Relaxed structures: Cmcm YGe(111) on P63/mmc TaS2(0001)

2 cells of YGe(111) on 7 of TaS2(0001), with [1-10] along [1-100]; the film is strained by +4.3% and −0.4% in the plane and −0.4% along its normal. The learned potential PET-MAD placed the film on the substrate, for up to three pairs of terminations. DFT then relaxed up to 6 Å on each side of the interface, with the rest of the substrate held and the rest of the film rigid, and the same atoms of each slab alone.

The interface (20 Ge, 28 S, 14 Ta and 20 Y atoms), relaxed in r2SCAN+rVV10:
82
Lattice="0 5.7538 0 -11.6268 -2.8769 0 0 0 38.4" pbc="T T F"
S -8.31 -0.953 7.559
S -4.988 -0.953 7.559
S -9.971 1.924 7.559
S -6.649 1.924 7.559
S -3.327 1.924 7.559
S -0.005 1.924 7.559
S -1.666 4.801 7.559
Ta -9.969 0.008 9.119
Ta -6.647 0.008 9.119
Ta -3.325 0.008 9.119
Ta -0.003 0.008 9.119
Ta -8.308 2.885 9.119
Ta -4.986 2.885 9.119
Ta -1.664 2.885 9.119
S -8.306 -0.948 10.665
S -4.984 -0.948 10.665
S -9.967 1.929 10.665
S -6.645 1.929 10.665
S -3.323 1.929 10.665
S -0.001 1.929 10.665
S -1.662 4.806 10.665
S -9.962 -1.924 13.603
S -11.622 0.951 13.595
S -8.307 0.956 13.612
S -5.016 1.026 13.627
S -1.677 0.97 13.627
S -3.349 3.885 13.61
S -6.644 3.884 13.656
Ta -9.972 0.009 15.142
Ta -3.385 0.045 15.149
Ta -8.297 2.856 15.13
Ta -1.674 2.924 15.11
Ta -0.006 5.71 15.126
Ta -6.645 0.063 15.18
Ta -4.979 2.936 15.182
S -9.965 -1.958 16.62
S -1.7 0.998 16.658
S -3.255 3.918 16.728
S -8.324 0.953 16.756
S -5.009 1.042 16.789
S -0.037 3.793 16.774
S -6.604 3.912 16.788
Y -4.652 2.971 18.798
Ge -1.934 1.591 18.908
Y -10.354 -1.119 19.029
Y -6.835 0.269 19.003
Ge -7.724 3.227 18.995
Y -1.044 4.494 19.352
Ge -3.808 0.037 19.765
Ge -9.65 1.686 19.757
Ge -4.688 1.656 21.546
Ge -10.467 3.155 21.61
Y -1.613 1.447 21.746
Y -7.411 2.94 21.77
Y -9.7 0.164 22.336
Y -3.878 4.403 22.339
Ge -6.639 -0.034 22.373
Ge -0.863 4.205 22.4
Ge -1.807 0.141 24.339
Ge -7.62 1.58 24.339
Y -4.557 1.407 24.494
Y -10.37 2.846 24.494
Y -6.798 -1.407 25.108
Y -0.984 2.909 25.108
Ge -9.545 -0.14 25.261
Ge -3.732 4.176 25.261
Ge -4.696 0.053 27.134
Ge -10.509 1.492 27.134
Y -1.656 -0.135 27.289
Y -7.469 1.303 27.289
Y -9.716 -1.499 27.881
Y -3.902 2.816 27.881
Ge -0.861 2.644 28.016
Ge -6.674 4.082 28.016
Ge -7.627 -0.1 30.041
Ge -1.814 4.215 30.041
Y -4.517 -0.18 30.059
Y -10.33 1.259 30.059
Y -1.043 1.373 30.594
Y -6.856 2.811 30.594
Ge -9.688 -1.66 30.841
Ge -3.875 2.656 30.841

The strained slab of Cmcm YGe(111) alone (20 Ge and 20 Y atoms), relaxed in r2SCAN+rVV10:
40
Lattice="0 5.7538 0 -11.6268 -2.8769 0 0 0 25.6" pbc="T T F"
Ge -1.782 1.641 6.752
Ge -7.596 3.08 6.752
Y -10.371 -1.369 7.02
Y -4.557 2.946 7.02
Ge -3.792 0.099 7.501
Ge -9.605 1.537 7.502
Y -6.887 0.181 7.553
Y -1.073 4.496 7.553
Ge -4.74 1.696 9.6
Ge -10.554 3.134 9.6
Y -1.68 1.513 9.704
Y -7.494 2.952 9.704
Y -9.736 0.154 10.301
Y -3.923 4.469 10.301
Ge -6.694 -0.055 10.457
Ge -0.881 4.26 10.457
Ge -1.835 0.145 12.338
Ge -7.648 1.584 12.338
Y -4.585 1.411 12.494
Y -10.398 2.85 12.494
Y -6.825 -1.403 13.108
Y -1.012 2.912 13.108
Ge -9.573 -0.136 13.261
Ge -3.76 4.179 13.261
Ge -4.724 0.057 15.134
Ge -10.537 1.496 15.134
Y -1.684 -0.131 15.289
Y -7.497 1.307 15.289
Y -9.744 -1.496 15.88
Y -3.93 2.82 15.88
Ge -0.888 2.648 16.015
Ge -6.702 4.086 16.015
Ge -7.655 -0.096 18.041
Ge -1.842 4.219 18.041
Y -4.545 -0.176 18.058
Y -10.358 1.262 18.058
Y -1.071 1.376 18.594
Y -6.884 2.815 18.594
Ge -9.716 -1.656 18.841
Ge -3.903 2.659 18.841
